Relaxed surfaces of MnAs (P63/mmc)

Miller indices refer to the conventional cell with roughly a = 3.7 Å, c = 5.7 Å. A slab's termination, or an adsorbate's site, needn't be the most stable one. Unless it was free, the lattice is the bulk crystal's, which may come from another functional.

A (10-10) slab with O added as an adsorbate (As12Mn12O, net moment 39 μB), relaxed in RPBE with the first 14 atoms held:
25
Lattice="3.7494 5.5841 0 -3.7494 5.5841 0 0 0 22.939" pbc="T T F"
As 0 4.188 5.856
As 0 9.772 5.856
Mn -1.875 2.844 6.976
Mn 1.875 2.844 6.976
Mn -1.875 5.532 6.976
Mn 1.875 5.532 6.976
As 0 1.396 7.96
As 0 6.98 7.96
As -1.875 4.188 9.137
As 1.875 4.188 9.137
Mn 0 0 10.219
Mn 0 2.792 10.219
Mn 0 5.584 10.219
Mn 0 8.376 10.219
As -1.875 6.934 11.296
As 1.875 7.026 11.296
As 0.047 4.188 12.389
As -0.047 9.772 12.389
Mn 1.875 5.656 13.412
Mn -1.875 8.304 13.412
Mn -1.875 2.837 13.601
Mn -1.875 5.539 13.602
As 0 1.396 14.549
As 0 6.98 14.549
O -1.875 4.188 14.816
